Relaxed structures: TaTi4C5

In TaTi4C5, one C atom in 15 (next to 2 Ta and 4 Ti) was replaced by F or Si. All runs used one cell of 30 atoms, in which the atoms and the lattice relaxed.

F substituting for C (next to 2 Ta and 4 Ti) in TaTi4C5 (I4/m), 1 in 15, relaxed in r2SCAN:
{"group": "I4/m", "cell": {"a": 6.921, "c": 13.129}, "sites": [["C", "4e", 0, 0, 0.1664], ["C", "8h", 0.1043, 0.6973, 0], ["C", "16i", 0.0985, 0.702, 0.3344], ["F", "2b", 0, 0, 0.5], ["Ta", "2a", 0, 0, 0], ["Ta", "4e", 0, 0, 0.3186], ["Ti", "8h", 0.1081, 0.679, 0.5], ["Ti", "16i", 0.1057, 0.6945, 0.1653]]}

F substituting for C (next to 2 Ta and 4 Ti) in TaTi4C5 (I4/m), 1 in 15, relaxed in PBEsol:
{"group": "I4/m", "cell": {"a": 6.87, "c": 13.035}, "sites": [["C", "4e", 0, 0, 0.1662], ["C", "8h", 0.1047, 0.6971, 0], ["C", "16i", 0.0989, 0.701, 0.3343], ["F", "2b", 0, 0, 0.5], ["Ta", "2a", 0, 0, 0], ["Ta", "4e", 0, 0, 0.3197], ["Ti", "8h", 0.1074, 0.6798, 0.5], ["Ti", "16i", 0.1051, 0.6953, 0.1654]]}

F substituting for C (next to 2 Ta and 4 Ti) in TaTi4C5 (I4/m), 1 in 15, relaxed in HSE06:
{"group": "I4/m", "cell": {"a": 6.888, "c": 13.063}, "sites": [["C", "4e", 0, 0, 0.1665], ["C", "8h", 0.105, 0.6965, 0], ["C", "16i", 0.0989, 0.7011, 0.3344], ["F", "2b", 0, 0, 0.5], ["Ta", "2a", 0, 0, 0], ["Ta", "4e", 0, 0, 0.3189], ["Ti", "8h", 0.1085, 0.6782, 0.5], ["Ti", "16i", 0.1057, 0.6946, 0.1654]]}

Si substituting for C (next to 2 Ta and 4 Ti) in TaTi4C5 (I4/m), 1 in 15, relaxed in r2SCAN:
{"group": "I4/m", "cell": {"a": 6.962, "c": 13.295}, "sites": [["C", "4e", 0, 0, 0.1642], ["C", "8h", 0.1021, 0.7005, 0], ["C", "16i", 0.1, 0.6979, 0.3318], ["Si", "2b", 0, 0, 0.5], ["Ta", "2a", 0, 0, 0], ["Ta", "4e", 0, 0, 0.32], ["Ti", "8h", 0.1062, 0.6799, 0.5], ["Ti", "16i", 0.1009, 0.6959, 0.1673]]}

Si substituting for C (next to 2 Ta and 4 Ti) in TaTi4C5 (I4/m), 1 in 15, relaxed in PBEsol:
{"group": "I4/m", "cell": {"a": 6.91, "c": 13.198}, "sites": [["C", "4e", 0, 0, 0.1639], ["C", "8h", 0.1033, 0.6998, 0], ["C", "16i", 0.1003, 0.6976, 0.332], ["Si", "2b", 0, 0, 0.5], ["Ta", "2a", 0, 0, 0], ["Ta", "4e", 0, 0, 0.3197], ["Ti", "8h", 0.1064, 0.6791, 0.5], ["Ti", "16i", 0.1014, 0.6962, 0.167]]}

Si substituting for C (next to 2 Ta and 4 Ti) in TaTi4C5 (I4/m), 1 in 15, relaxed in HSE06:
{"group": "I4/m", "cell": {"a": 6.926, "c": 13.237}, "sites": [["C", "4e", 0, 0, 0.1642], ["C", "8h", 0.1025, 0.6997, 0], ["C", "16i", 0.1004, 0.6972, 0.3318], ["Si", "2b", 0, 0, 0.5], ["Ta", "2a", 0, 0, 0], ["Ta", "4e", 0, 0, 0.3201], ["Ti", "8h", 0.1063, 0.6798, 0.5], ["Ti", "16i", 0.1008, 0.6961, 0.1674]]}
